Relaxed structures from a DFT study of an adlayer of OH on N/Ti-terminated TiN(100)

They can include metastable forms and reference structures, such as a clean host or a free molecule. Learned potentials proposed many of the starting structures, and made any amorphous part.

A slab (H12N48O12Ti48), relaxed in rev-vdW-DF2 with the first 48 atoms held:
120
Lattice="10.7848 0 0 -4.148 9.9552 0 0 0 22.5" pbc="T T F"
N 0.01 0 6
Ti 2.084 0.415 6
N 4.158 0.83 6
Ti 6.232 1.244 6
N 8.306 1.659 6
Ti -0.405 2.074 6
N 1.669 2.489 6
Ti 3.743 2.904 6
N 5.817 3.318 6
Ti 7.891 3.733 6
N -0.82 4.148 6
Ti 1.254 4.563 6
N 3.328 4.978 6
Ti 5.402 5.392 6
N 7.476 5.807 6
Ti -1.234 6.222 6
N 0.84 6.637 6
Ti 2.914 7.052 6
N 4.988 7.466 6
Ti 7.062 7.881 6
N -1.649 8.296 6
Ti 0.425 8.711 6
N 2.499 9.126 6
Ti 4.573 9.54 6
Ti 0.01 0 8.115
N 2.084 0.415 8.115
Ti 4.158 0.83 8.115
N 6.232 1.244 8.115
Ti 8.306 1.659 8.115
N -0.405 2.074 8.115
Ti 1.669 2.489 8.115
N 3.743 2.904 8.115
Ti 5.817 3.318 8.115
N 7.891 3.733 8.115
Ti -0.82 4.148 8.115
N 1.254 4.563 8.115
Ti 3.328 4.978 8.115
N 5.402 5.392 8.115
Ti 7.476 5.807 8.115
N -1.234 6.222 8.115
Ti 0.84 6.637 8.115
N 2.914 7.052 8.115
Ti 4.988 7.466 8.115
N 7.062 7.881 8.115
Ti -1.649 8.296 8.115
N 0.425 8.711 8.115
Ti 2.499 9.126 8.115
N 4.573 9.54 8.115
Ti 2.089 0.407 10.224
Ti 6.238 1.252 10.236
Ti -0.403 2.067 10.224
Ti 3.738 2.897 10.233
Ti 7.901 3.735 10.226
Ti 1.247 4.558 10.231
Ti 5.407 5.384 10.224
Ti -1.229 6.229 10.236
Ti 2.916 7.045 10.224
Ti 7.056 7.874 10.233
Ti 0.434 8.713 10.226
Ti 4.566 9.536 10.23
N 4.161 0.828 10.259
N 8.31 1.659 10.255
N 1.668 2.484 10.252
N 5.819 3.318 10.258
N -0.818 4.147 10.261
N 3.328 4.974 10.264
N 7.479 5.805 10.259
N 0.843 6.637 10.255
N 4.986 7.461 10.252
N -1.647 8.295 10.258
N 2.5 9.125 10.261
N -4.139 9.951 10.264
N 2.089 0.407 12.283
N 6.241 1.264 12.265
N -0.402 2.066 12.295
N 3.736 2.905 12.267
N 7.895 3.736 12.294
N 1.246 4.554 12.267
N 5.407 5.385 12.283
N -1.226 6.241 12.265
N 2.916 7.043 12.295
N 7.054 7.882 12.267
N 0.428 8.713 12.294
N 4.565 9.532 12.267
Ti -0.801 4.149 12.548
Ti 3.324 4.963 12.504
Ti 2.517 9.127 12.548
Ti -4.142 9.941 12.504
Ti 4.152 0.82 12.552
Ti 8.318 1.672 12.578
Ti 1.662 2.472 12.58
Ti 5.824 3.313 12.555
Ti 7.47 5.798 12.552
Ti 0.851 6.65 12.578
Ti 4.98 7.449 12.581
Ti -1.642 8.291 12.555
O 4.3 0.9 14.367
O 8.267 1.525 14.374
O 1.714 2.607 14.368
O 5.644 3.353 14.375
O -0.889 4.275 14.371
O 3.335 4.938 14.377
O 7.619 5.878 14.367
O 0.801 6.501 14.374
O 5.032 7.586 14.368
O -1.822 8.329 14.375
O 2.429 9.253 14.371
O -4.129 9.916 14.378
H 7.715 0.792 14.747
H 4.709 1.731 14.72
H -1.754 4.57 14.744
H 0.248 5.769 14.746
H -2.757 6.71 14.719
H 1.564 9.55 14.744
H 2.184 3.366 14.787
H 5.055 4.047 14.757
H 5.499 8.346 14.788
H -2.413 9.022 14.756
H -0.276 0.762 14.855
H 3.024 5.734 14.853

A slab (H12N48O12Ti48), relaxed in rev-vdW-DF2 with the first 48 atoms held:
120
Lattice="10.7848 0 0 -4.148 9.9552 0 0 0 22.5" pbc="T T F"
N 0.01 0 6
Ti 2.084 0.415 6
N 4.158 0.83 6
Ti 6.232 1.244 6
N 8.306 1.659 6
Ti -0.405 2.074 6
N 1.669 2.489 6
Ti 3.743 2.904 6
N 5.817 3.318 6
Ti 7.891 3.733 6
N -0.82 4.148 6
Ti 1.254 4.563 6
N 3.328 4.978 6
Ti 5.402 5.392 6
N 7.476 5.807 6
Ti -1.234 6.222 6
N 0.84 6.637 6
Ti 2.914 7.052 6
N 4.988 7.466 6
Ti 7.062 7.881 6
N -1.649 8.296 6
Ti 0.425 8.711 6
N 2.499 9.126 6
Ti 4.573 9.54 6
Ti 0.01 0 8.115
N 2.084 0.415 8.115
Ti 4.158 0.83 8.115
N 6.232 1.244 8.115
Ti 8.306 1.659 8.115
N -0.405 2.074 8.115
Ti 1.669 2.489 8.115
N 3.743 2.904 8.115
Ti 5.817 3.318 8.115
N 7.891 3.733 8.115
Ti -0.82 4.148 8.115
N 1.254 4.563 8.115
Ti 3.328 4.978 8.115
N 5.402 5.392 8.115
Ti 7.476 5.807 8.115
N -1.234 6.222 8.115
Ti 0.84 6.637 8.115
N 2.914 7.052 8.115
Ti 4.988 7.466 8.115
N 7.062 7.881 8.115
Ti -1.649 8.296 8.115
N 0.425 8.711 8.115
Ti 2.499 9.126 8.115
N 4.573 9.54 8.115
Ti 2.082 0.41 10.232
Ti 6.233 1.246 10.227
Ti -0.407 2.072 10.233
Ti 3.75 2.901 10.227
Ti 7.891 3.736 10.23
Ti 1.252 4.562 10.226
Ti 5.398 5.39 10.232
Ti -1.234 6.225 10.23
Ti 2.916 7.051 10.229
Ti 7.062 7.88 10.23
Ti 0.423 8.713 10.23
Ti 4.575 9.535 10.23
N 4.158 0.828 10.257
N 8.306 1.659 10.255
N 1.671 2.487 10.264
N 5.817 3.319 10.259
N -0.819 4.149 10.256
N 3.326 4.976 10.258
N 7.476 5.807 10.259
N 0.84 6.637 10.259
N 4.988 7.465 10.257
N -1.65 8.296 10.264
N 2.499 9.126 10.264
N -4.138 9.953 10.253
N 2.089 0.414 12.283
N 6.229 1.253 12.275
N -0.407 2.071 12.257
N 3.75 2.9 12.284
N 7.891 3.737 12.281
N 1.25 4.556 12.288
N 5.395 5.399 12.269
N -1.228 6.214 12.273
N 2.908 7.054 12.275
N 7.064 7.878 12.293
N 0.431 8.713 12.288
N 4.567 9.542 12.28
Ti 8.308 1.679 12.532
Ti 1.68 2.468 12.511
Ti 3.309 4.983 12.547
Ti 7.478 5.797 12.533
Ti 0.835 6.649 12.535
Ti 2.515 9.132 12.533
Ti 4.172 0.823 12.551
Ti 5.798 3.32 12.584
Ti -0.801 4.151 12.58
Ti 4.99 7.452 12.592
Ti -1.659 8.294 12.588
Ti 6.632 9.942 12.588
O 0.126 0.087 14.366
O 4.17 0.849 14.373
O 8.306 1.698 14.359
O 1.644 2.384 14.381
O 5.811 3.55 14.39
O -0.817 3.949 14.386
O 3.278 4.964 14.371
O 7.442 5.797 14.362
O 0.863 6.618 14.366
O 4.862 7.572 14.373
O -1.54 8.104 14.389
O 2.523 9.259 14.39
H 0.681 0.821 14.733
H 7.851 0.958 14.82
H 1.093 3.082 14.798
H 9.374 3.262 14.776
H 6.408 4.248 14.759
H 4.037 4.524 14.817
H -0.748 7.661 14.779
H 1.698 9.579 14.818
H 3.484 1.336 14.876
H 1.574 6.149 14.851
H 7.805 6.562 14.857
H 4.165 8.066 14.855

A slab (H12N48O12Ti48), relaxed in rev-vdW-DF2 with the first 48 atoms held:
120
Lattice="10.7848 0 0 -4.148 9.9552 0 0 0 22.5" pbc="T T F"
N 0.01 0 6
Ti 2.084 0.415 6
N 4.158 0.83 6
Ti 6.232 1.244 6
N 8.306 1.659 6
Ti -0.405 2.074 6
N 1.669 2.489 6
Ti 3.743 2.904 6
N 5.817 3.318 6
Ti 7.891 3.733 6
N -0.82 4.148 6
Ti 1.254 4.563 6
N 3.328 4.978 6
Ti 5.402 5.392 6
N 7.476 5.807 6
Ti -1.234 6.222 6
N 0.84 6.637 6
Ti 2.914 7.052 6
N 4.988 7.466 6
Ti 7.062 7.881 6
N -1.649 8.296 6
Ti 0.425 8.711 6
N 2.499 9.126 6
Ti 4.573 9.54 6
Ti 0.01 0 8.115
N 2.084 0.415 8.115
Ti 4.158 0.83 8.115
N 6.232 1.244 8.115
Ti 8.306 1.659 8.115
N -0.405 2.074 8.115
Ti 1.669 2.489 8.115
N 3.743 2.904 8.115
Ti 5.817 3.318 8.115
N 7.891 3.733 8.115
Ti -0.82 4.148 8.115
N 1.254 4.563 8.115
Ti 3.328 4.978 8.115
N 5.402 5.392 8.115
Ti 7.476 5.807 8.115
N -1.234 6.222 8.115
Ti 0.84 6.637 8.115
N 2.914 7.052 8.115
Ti 4.988 7.466 8.115
N 7.062 7.881 8.115
Ti -1.649 8.296 8.115
N 0.425 8.711 8.115
Ti 2.499 9.126 8.115
N 4.573 9.54 8.115
Ti 2.086 0.407 10.222
Ti 6.235 1.242 10.23
Ti -0.402 2.071 10.23
Ti 3.739 2.896 10.233
Ti 7.894 3.729 10.232
Ti 1.253 4.559 10.227
Ti 5.404 5.384 10.222
Ti -1.232 6.22 10.231
Ti 2.916 7.048 10.23
Ti 7.058 7.873 10.233
Ti 0.428 8.706 10.232
Ti 4.572 9.537 10.227
N 4.159 0.826 10.262
N 8.308 1.657 10.257
N 1.669 2.484 10.251
N 5.817 3.315 10.26
N -0.819 4.145 10.259
N 3.329 4.973 10.261
N 7.478 5.803 10.262
N 0.842 6.634 10.257
N 4.988 7.462 10.251
N -1.649 8.292 10.26
N 2.499 9.123 10.259
N -4.138 9.951 10.261
N 2.086 0.406 12.291
N 6.248 1.25 12.28
N -0.391 2.072 12.275
N 3.739 2.901 12.266
N 7.879 3.735 12.276
N 1.243 4.567 12.277
N 5.404 5.383 12.29
N -1.218 6.228 12.28
N 2.927 7.05 12.275
N 7.057 7.879 12.266
N 0.413 8.713 12.276
N 4.562 9.545 12.277
Ti 4.153 0.824 12.546
Ti -0.805 4.143 12.549
Ti 3.332 4.961 12.52
Ti 7.471 5.801 12.546
Ti 2.513 9.121 12.55
Ti -4.134 9.939 12.52
Ti 8.304 1.647 12.565
Ti 1.66 2.472 12.582
Ti 5.825 3.319 12.55
Ti 0.838 6.625 12.565
Ti 4.978 7.449 12.581
Ti -1.641 8.297 12.55
O 4.328 0.928 14.369
O 8.477 1.747 14.374
O 1.712 2.598 14.365
O 5.674 3.373 14.377
O -0.996 4.18 14.366
O 3.248 4.957 14.37
O 7.647 5.905 14.369
O 1.01 6.724 14.374
O 5.032 7.577 14.364
O -1.791 8.35 14.378
O 2.323 9.159 14.366
O 6.566 9.934 14.37
H 4.688 1.785 14.713
H 8.863 2.597 14.713
H -1.679 4.822 14.698
H -2.777 6.761 14.713
H 1.394 7.574 14.714
H 1.64 9.8 14.699
H 10.085 0.638 14.752
H 2.189 3.352 14.784
H 5.226 4.115 14.836
H 2.619 5.616 14.752
H 5.51 8.334 14.78
H -2.234 9.092 14.839

A slab (H12N48O12Ti48), relaxed in rev-vdW-DF2 with the first 48 atoms held:
120
Lattice="10.7848 0 0 -4.148 9.9552 0 0 0 22.5" pbc="T T F"
N 0.01 0 6
Ti 2.084 0.415 6
N 4.158 0.83 6
Ti 6.232 1.244 6
N 8.306 1.659 6
Ti -0.405 2.074 6
N 1.669 2.489 6
Ti 3.743 2.904 6
N 5.817 3.318 6
Ti 7.891 3.733 6
N -0.82 4.148 6
Ti 1.254 4.563 6
N 3.328 4.978 6
Ti 5.402 5.392 6
N 7.476 5.807 6
Ti -1.234 6.222 6
N 0.84 6.637 6
Ti 2.914 7.052 6
N 4.988 7.466 6
Ti 7.062 7.881 6
N -1.649 8.296 6
Ti 0.425 8.711 6
N 2.499 9.126 6
Ti 4.573 9.54 6
Ti 0.01 0 8.115
N 2.084 0.415 8.115
Ti 4.158 0.83 8.115
N 6.232 1.244 8.115
Ti 8.306 1.659 8.115
N -0.405 2.074 8.115
Ti 1.669 2.489 8.115
N 3.743 2.904 8.115
Ti 5.817 3.318 8.115
N 7.891 3.733 8.115
Ti -0.82 4.148 8.115
N 1.254 4.563 8.115
Ti 3.328 4.978 8.115
N 5.402 5.392 8.115
Ti 7.476 5.807 8.115
N -1.234 6.222 8.115
Ti 0.84 6.637 8.115
N 2.914 7.052 8.115
Ti 4.988 7.466 8.115
N 7.062 7.881 8.115
Ti -1.649 8.296 8.115
N 0.425 8.711 8.115
Ti 2.499 9.126 8.115
N 4.573 9.54 8.115
Ti 2.077 0.406 10.231
Ti 6.234 1.245 10.224
Ti -0.401 2.074 10.231
Ti 3.748 2.904 10.225
Ti 7.889 3.739 10.231
Ti 1.26 4.561 10.23
Ti 5.404 5.387 10.233
Ti -1.235 6.226 10.229
Ti 2.919 7.046 10.231
Ti 7.062 7.872 10.231
Ti 0.427 8.71 10.229
Ti 4.578 9.536 10.223
N 4.157 0.828 10.263
N 8.307 1.66 10.258
N 1.674 2.486 10.259
N 5.818 3.318 10.258
N -0.819 4.15 10.254
N 3.33 4.974 10.258
N 7.477 5.806 10.261
N 0.841 6.636 10.258
N 4.99 7.463 10.261
N -1.649 8.294 10.261
N 2.502 9.123 10.251
N -4.138 9.951 10.254
N -0.408 2.074 12.241
N 2.083 0.416 12.283
N 6.24 1.239 12.256
N 3.749 2.896 12.303
N 7.894 3.732 12.286
N 1.247 4.557 12.271
N 5.393 5.383 12.291
N -1.236 6.226 12.292
N 2.912 7.056 12.273
N 7.059 7.883 12.286
N 0.435 8.718 12.271
N 4.576 9.547 12.283
Ti 4.171 0.814 12.504
Ti 8.303 1.675 12.489
Ti 1.678 2.471 12.537
Ti -0.8 4.159 12.548
Ti 0.848 6.644 12.54
Ti 2.517 9.126 12.548
Ti 5.804 3.314 12.576
Ti 3.328 4.973 12.593
Ti 7.48 5.8 12.597
Ti 4.995 7.455 12.555
Ti -1.659 8.289 12.579
Ti 6.627 9.948 12.572
O -0.006 0.175 14.376
O 4.21 0.753 14.38
O 8.337 1.778 14.372
O 1.524 2.46 14.371
O 5.882 3.153 14.377
O -0.819 4.003 14.367
O 3.151 5.066 14.368
O 7.36 5.911 14.374
O 0.809 6.6 14.365
O 4.944 7.532 14.366
O -1.491 8.406 14.38
O 2.51 9.165 14.371
H 0.6 0.889 14.709
H 0.885 3.126 14.725
H 9.323 3.32 14.695
H 8.85 1.062 14.806
H 4.32 1.614 14.835
H 6.678 2.737 14.783
H 2.416 5.546 14.816
H 0.013 6.915 14.845
H -1.082 9.225 14.756
H 1.747 9.625 14.791
H 6.676 6.395 14.884
H 4.227 7.973 14.868

A slab (H13N48O13Ti48), relaxed in rev-vdW-DF2 with the first 48 atoms held:
122
Lattice="10.7848 0 0 -4.148 9.9552 0 0 0 22.5" pbc="T T F"
N 0.01 0 6
Ti 2.084 0.415 6
N 4.158 0.83 6
Ti 6.232 1.244 6
N 8.306 1.659 6
Ti -0.405 2.074 6
N 1.669 2.489 6
Ti 3.743 2.904 6
N 5.817 3.318 6
Ti 7.891 3.733 6
N -0.82 4.148 6
Ti 1.254 4.563 6
N 3.328 4.978 6
Ti 5.402 5.392 6
N 7.476 5.807 6
Ti -1.234 6.222 6
N 0.84 6.637 6
Ti 2.914 7.052 6
N 4.988 7.466 6
Ti 7.062 7.881 6
N -1.649 8.296 6
Ti 0.425 8.711 6
N 2.499 9.126 6
Ti 4.573 9.54 6
Ti 0.01 0 8.115
N 2.084 0.415 8.115
Ti 4.158 0.83 8.115
N 6.232 1.244 8.115
Ti 8.306 1.659 8.115
N -0.405 2.074 8.115
Ti 1.669 2.489 8.115
N 3.743 2.904 8.115
Ti 5.817 3.318 8.115
N 7.891 3.733 8.115
Ti -0.82 4.148 8.115
N 1.254 4.563 8.115
Ti 3.328 4.978 8.115
N 5.402 5.392 8.115
Ti 7.476 5.807 8.115
N -1.234 6.222 8.115
Ti 0.84 6.637 8.115
N 2.914 7.052 8.115
Ti 4.988 7.466 8.115
N 7.062 7.881 8.115
Ti -1.649 8.296 8.115
N 0.425 8.711 8.115
Ti 2.499 9.126 8.115
N 4.573 9.54 8.115
Ti 2.093 0.412 10.219
Ti -0.408 2.085 10.222
N 1.666 2.485 10.247
Ti 3.753 2.91 10.246
N 5.813 3.323 10.233
N 0.85 6.632 10.24
Ti 2.908 7.038 10.248
N 4.991 7.465 10.246
Ti 7.063 7.866 10.224
Ti 0.446 8.685 10.248
Ti 4.565 9.536 10.222
N 4.162 0.821 10.258
Ti 6.22 1.277 10.253
N 8.301 1.663 10.268
Ti 7.867 3.744 10.25
N -0.822 4.147 10.262
Ti 1.263 4.577 10.259
N 3.328 4.977 10.281
Ti 5.395 5.373 10.262
N 7.485 5.807 10.261
Ti -1.198 6.214 10.252
N -1.641 8.29 10.265
N 2.497 9.134 10.265
N -4.138 9.954 10.252
N 3.715 2.869 12.234
N 5.415 5.392 12.239
N 2.084 0.419 12.258
N 6.219 1.298 12.3
N -0.417 2.083 12.284
N 7.885 3.735 12.307
N 1.256 4.549 12.251
N -1.202 6.222 12.301
N 2.942 7.092 12.258
N 7.059 7.87 12.268
N 0.442 8.681 12.315
N 4.566 9.525 12.267
Ti 4.164 0.84 12.542
Ti 8.315 1.663 12.483
Ti 1.664 2.453 12.543
Ti 7.491 5.821 12.545
Ti -1.64 8.303 12.508
Ti 2.503 9.123 12.518
Ti -4.136 9.938 12.522
Ti -0.818 4.14 12.568
Ti 4.983 7.475 12.555
Ti 3.314 4.963 12.712
Ti 5.763 3.357 12.934
Ti 0.885 6.608 12.924
O 4.304 4.144 14.191
O 2.279 5.683 14.22
O -1.843 8.43 14.326
O -4.146 9.948 14.346
O 4.153 0.95 14.358
O 8.364 1.425 14.358
O 1.675 2.556 14.353
O -0.683 4.23 14.386
O 7.36 5.781 14.372
O 4.994 7.266 14.364
O 2.458 9.228 14.366
H 7.817 0.638 14.629
O 6.484 3.231 14.636
O 0.243 6.915 14.619
H 7.289 2.64 14.71
H 5.837 6.884 14.717
H 10.085 0.531 14.782
H 1.011 3.128 14.801
H 7.197 4.883 14.771
H -0.5 5.094 14.83
H 2.716 6.358 14.781
H -0.554 7.5 14.751
H -2.574 8.925 14.763
H 1.641 9.527 14.819
H 3.527 1.521 14.853
H 4.617 4.659 14.957

A slab (H13N48O13Ti48), relaxed in rev-vdW-DF2 with the first 48 atoms held:
122
Lattice="10.7848 0 0 -4.148 9.9552 0 0 0 22.5" pbc="T T F"
N 0.01 0 6
Ti 2.084 0.415 6
N 4.158 0.83 6
Ti 6.232 1.244 6
N 8.306 1.659 6
Ti -0.405 2.074 6
N 1.669 2.489 6
Ti 3.743 2.904 6
N 5.817 3.318 6
Ti 7.891 3.733 6
N -0.82 4.148 6
Ti 1.254 4.563 6
N 3.328 4.978 6
Ti 5.402 5.392 6
N 7.476 5.807 6
Ti -1.234 6.222 6
N 0.84 6.637 6
Ti 2.914 7.052 6
N 4.988 7.466 6
Ti 7.062 7.881 6
N -1.649 8.296 6
Ti 0.425 8.711 6
N 2.499 9.126 6
Ti 4.573 9.54 6
Ti 0.01 0 8.115
N 2.084 0.415 8.115
Ti 4.158 0.83 8.115
N 6.232 1.244 8.115
Ti 8.306 1.659 8.115
N -0.405 2.074 8.115
Ti 1.669 2.489 8.115
N 3.743 2.904 8.115
Ti 5.817 3.318 8.115
N 7.891 3.733 8.115
Ti -0.82 4.148 8.115
N 1.254 4.563 8.115
Ti 3.328 4.978 8.115
N 5.402 5.392 8.115
Ti 7.476 5.807 8.115
N -1.234 6.222 8.115
Ti 0.84 6.637 8.115
N 2.914 7.052 8.115
Ti 4.988 7.466 8.115
N 7.062 7.881 8.115
Ti -1.649 8.296 8.115
N 0.425 8.711 8.115
Ti 2.499 9.126 8.115
N 4.573 9.54 8.115
Ti 2.095 0.412 10.219
Ti 6.214 1.268 10.247
Ti -0.407 2.086 10.219
N 5.81 3.323 10.225
Ti 7.859 3.739 10.248
Ti -1.2 6.215 10.248
N 0.851 6.632 10.239
N 4.988 7.469 10.248
Ti 7.057 7.871 10.221
Ti 4.561 9.535 10.216
N 4.16 0.822 10.256
N 8.3 1.662 10.266
N 1.669 2.487 10.251
Ti 3.76 2.914 10.252
N -0.825 4.148 10.258
Ti 1.264 4.581 10.254
N 3.327 4.978 10.289
Ti 5.39 5.379 10.259
N 7.483 5.808 10.261
Ti 2.907 7.042 10.265
N -1.643 8.289 10.263
Ti 0.448 8.683 10.254
N 2.498 9.132 10.262
N -4.139 9.954 10.254
N -0.401 2.076 12.242
N 3.719 2.873 12.242
N 5.423 5.417 12.246
N 2.086 0.424 12.255
N 6.224 1.281 12.296
N 7.854 3.723 12.294
N 1.239 4.53 12.271
N -1.198 6.214 12.31
N 2.949 7.089 12.272
N 7.05 7.884 12.266
N 0.43 8.688 12.3
N 4.575 9.54 12.29
Ti 4.155 0.823 12.543
Ti 8.31 1.665 12.453
Ti 1.655 2.458 12.49
Ti 7.458 5.805 12.518
Ti -1.644 8.29 12.504
Ti -4.145 9.948 12.5
Ti -0.82 4.157 12.55
Ti 4.994 7.485 12.568
Ti 2.511 9.137 12.572
Ti 3.331 4.967 12.708
Ti 0.88 6.614 12.945
Ti 5.784 3.32 12.958
O 4.338 4.194 14.199
O 2.257 5.62 14.219
O 8.532 1.628 14.346
O -1.837 8.406 14.323
O 0.125 0.124 14.359
O 4.129 0.909 14.355
O 1.654 2.451 14.368
O -0.938 4.028 14.368
O 7.418 5.801 14.355
O 5.066 7.312 14.378
O 2.404 9.192 14.366
O 6.368 2.968 14.623
O 0.312 7.002 14.607
H 0.605 0.944 14.653
H 9.028 0.872 14.73
H 9.438 3.167 14.659
H -2.61 8.889 14.704
H 3.529 1.527 14.828
H 7.16 2.372 14.753
H 1.39 3.274 14.828
H 8.129 5.336 14.845
H 5.89 6.939 14.772
H -0.504 7.553 14.767
H 4.729 4.755 14.896
H 2.653 6.255 14.85
H 1.668 9.603 14.868

A slab (H13N48O13Ti48), relaxed in rev-vdW-DF2 with the first 48 atoms held:
122
Lattice="10.7848 0 0 -4.148 9.9552 0 0 0 22.5" pbc="T T F"
N 0.01 0 6
Ti 2.084 0.415 6
N 4.158 0.83 6
Ti 6.232 1.244 6
N 8.306 1.659 6
Ti -0.405 2.074 6
N 1.669 2.489 6
Ti 3.743 2.904 6
N 5.817 3.318 6
Ti 7.891 3.733 6
N -0.82 4.148 6
Ti 1.254 4.563 6
N 3.328 4.978 6
Ti 5.402 5.392 6
N 7.476 5.807 6
Ti -1.234 6.222 6
N 0.84 6.637 6
Ti 2.914 7.052 6
N 4.988 7.466 6
Ti 7.062 7.881 6
N -1.649 8.296 6
Ti 0.425 8.711 6
N 2.499 9.126 6
Ti 4.573 9.54 6
Ti 0.01 0 8.115
N 2.084 0.415 8.115
Ti 4.158 0.83 8.115
N 6.232 1.244 8.115
Ti 8.306 1.659 8.115
N -0.405 2.074 8.115
Ti 1.669 2.489 8.115
N 3.743 2.904 8.115
Ti 5.817 3.318 8.115
N 7.891 3.733 8.115
Ti -0.82 4.148 8.115
N 1.254 4.563 8.115
Ti 3.328 4.978 8.115
N 5.402 5.392 8.115
Ti 7.476 5.807 8.115
N -1.234 6.222 8.115
Ti 0.84 6.637 8.115
N 2.914 7.052 8.115
Ti 4.988 7.466 8.115
N 7.062 7.881 8.115
Ti -1.649 8.296 8.115
N 0.425 8.711 8.115
Ti 2.499 9.126 8.115
N 4.573 9.54 8.115
Ti 2.097 0.381 10.247
Ti 6.215 1.275 10.243
Ti -0.402 2.085 10.222
Ti 3.744 2.915 10.247
N 5.804 3.325 10.236
Ti 7.859 3.744 10.247
N -0.831 4.148 10.248
Ti 1.254 4.578 10.226
Ti 2.911 7.053 10.234
Ti 7.085 7.869 10.245
N -1.639 8.288 10.237
Ti 4.567 9.54 10.223
N 4.157 0.83 10.257
N 8.3 1.666 10.264
N 1.667 2.48 10.253
N 3.321 4.982 10.281
Ti 5.388 5.378 10.257
N 7.473 5.807 10.259
Ti -1.225 6.238 10.257
N 0.845 6.639 10.286
N 4.993 7.471 10.255
Ti 0.421 8.702 10.258
N 2.499 9.139 10.26
N -4.134 9.951 10.264
N -0.394 2.087 12.249
N 3.708 2.874 12.248
N 1.23 4.54 12.236
N 5.397 5.402 12.246
N 2.098 0.37 12.284
N 6.222 1.289 12.316
N 7.853 3.735 12.297
N -1.255 6.188 12.263
N 2.937 7.076 12.252
N 7.084 7.875 12.305
N 0.459 8.739 12.261
N 4.583 9.545 12.276
Ti 4.146 0.83 12.521
Ti 8.3 1.687 12.477
Ti 1.648 2.475 12.51
Ti -0.824 4.154 12.54
Ti 7.461 5.808 12.53
Ti 4.98 7.483 12.548
Ti -4.133 9.938 12.463
Ti 2.51 9.166 12.562
Ti 3.281 5.001 12.7
Ti 0.924 6.608 12.716
Ti 5.721 3.364 12.931
Ti -1.545 8.223 12.925
O 4.203 4.224 14.22
O 2.127 5.803 14.199
O -0.056 7.291 14.222
O 4.163 0.838 14.349
O 8.503 1.671 14.341
O -0.006 0.204 14.354
O 1.74 2.394 14.357
O -0.779 4.164 14.364
O 7.319 5.758 14.367
O 5.025 7.364 14.37
O 2.536 9.048 14.37
H 0.553 0.982 14.621
O 6.378 3.145 14.633
O -2.152 8.483 14.593
H 9.14 0.99 14.677
H 1.692 5.094 14.719
H 5.847 6.95 14.738
H -3.002 9.003 14.693
H 2.589 2.088 14.753
H 7.151 2.525 14.755
H -1.159 3.376 14.812
H 7.176 4.874 14.787
H 4.803 0.34 14.897
H 4.496 4.832 14.925
H -0.48 6.687 14.864
H 3.091 8.432 14.892

A slab (H13N48O13Ti48), relaxed in rev-vdW-DF2 with the first 48 atoms held:
122
Lattice="10.7848 0 0 -4.148 9.9552 0 0 0 22.5" pbc="T T F"
N 0.01 0 6
Ti 2.084 0.415 6
N 4.158 0.83 6
Ti 6.232 1.244 6
N 8.306 1.659 6
Ti -0.405 2.074 6
N 1.669 2.489 6
Ti 3.743 2.904 6
N 5.817 3.318 6
Ti 7.891 3.733 6
N -0.82 4.148 6
Ti 1.254 4.563 6
N 3.328 4.978 6
Ti 5.402 5.392 6
N 7.476 5.807 6
Ti -1.234 6.222 6
N 0.84 6.637 6
Ti 2.914 7.052 6
N 4.988 7.466 6
Ti 7.062 7.881 6
N -1.649 8.296 6
Ti 0.425 8.711 6
N 2.499 9.126 6
Ti 4.573 9.54 6
Ti 0.01 0 8.115
N 2.084 0.415 8.115
Ti 4.158 0.83 8.115
N 6.232 1.244 8.115
Ti 8.306 1.659 8.115
N -0.405 2.074 8.115
Ti 1.669 2.489 8.115
N 3.743 2.904 8.115
Ti 5.817 3.318 8.115
N 7.891 3.733 8.115
Ti -0.82 4.148 8.115
N 1.254 4.563 8.115
Ti 3.328 4.978 8.115
N 5.402 5.392 8.115
Ti 7.476 5.807 8.115
N -1.234 6.222 8.115
Ti 0.84 6.637 8.115
N 2.914 7.052 8.115
Ti 4.988 7.466 8.115
N 7.062 7.881 8.115
Ti -1.649 8.296 8.115
N 0.425 8.711 8.115
Ti 2.499 9.126 8.115
N 4.573 9.54 8.115
Ti 2.081 0.429 10.223
N 4.16 0.831 10.249
N 8.301 1.659 10.246
Ti -0.436 2.072 10.246
N 5.825 3.315 10.248
Ti 1.256 4.548 10.23
Ti -1.239 6.211 10.222
Ti 2.921 7.053 10.224
Ti 7.054 7.877 10.227
Ti 0.423 8.715 10.213
N 0.008 0 10.264
Ti 6.247 1.257 10.269
N 1.671 2.488 10.259
Ti 3.774 2.907 10.257
Ti 7.877 3.71 10.285
N -0.824 4.144 10.254
N 3.331 4.976 10.258
Ti 5.413 5.369 10.258
N 7.476 5.801 10.26
N 0.838 6.635 10.253
N 4.987 7.465 10.264
N -1.65 8.297 10.252
N 2.5 9.125 10.256
Ti 4.567 9.56 10.25
N 2.096 0.43 12.258
N 6.2 1.205 12.253
N -0.413 2.066 12.299
N 3.781 2.921 12.281
N 7.904 3.751 12.292
N 1.248 4.554 12.254
N 5.393 5.377 12.307
N -1.234 6.229 12.271
N 2.902 7.064 12.272
N 7.064 7.875 12.261
N 0.423 8.711 12.269
N 4.579 9.558 12.298
Ti 4.174 0.823 12.546
Ti 3.286 4.995 12.521
Ti 0.811 6.654 12.512
Ti -1.643 8.305 12.524
Ti 2.494 9.106 12.54
Ti -4.12 9.939 12.53
Ti 1.67 2.471 12.557
Ti -0.814 4.138 12.572
Ti 7.497 5.823 12.579
Ti 4.994 7.458 12.565
Ti 8.319 1.625 12.927
Ti 5.822 3.328 12.9
O 6.935 2.348 14.243
O -3.837 9.822 14.334
O 4.151 0.956 14.363
O 1.825 2.551 14.374
O -0.785 4.289 14.359
O 2.997 5.062 14.354
O 7.356 5.875 14.367
O 0.78 6.592 14.364
O 4.93 7.493 14.379
O -1.578 8.308 14.351
O 2.53 9.204 14.361
O 9.026 1.368 14.578
O 5.18 3.929 14.609
H 3.353 1.412 14.73
H 2.082 3.455 14.694
H 3.885 4.729 14.733
H -0.386 5.105 14.747
H 1.627 6.23 14.735
H -3.069 9.358 14.743
H 9.918 0.972 14.751
H -0.824 7.92 14.844
H 7.436 2.89 14.886
H 6.599 6.271 14.851
H 4.296 8.071 14.857
H 2.114 9.924 14.876
H 5.347 3.245 15.281
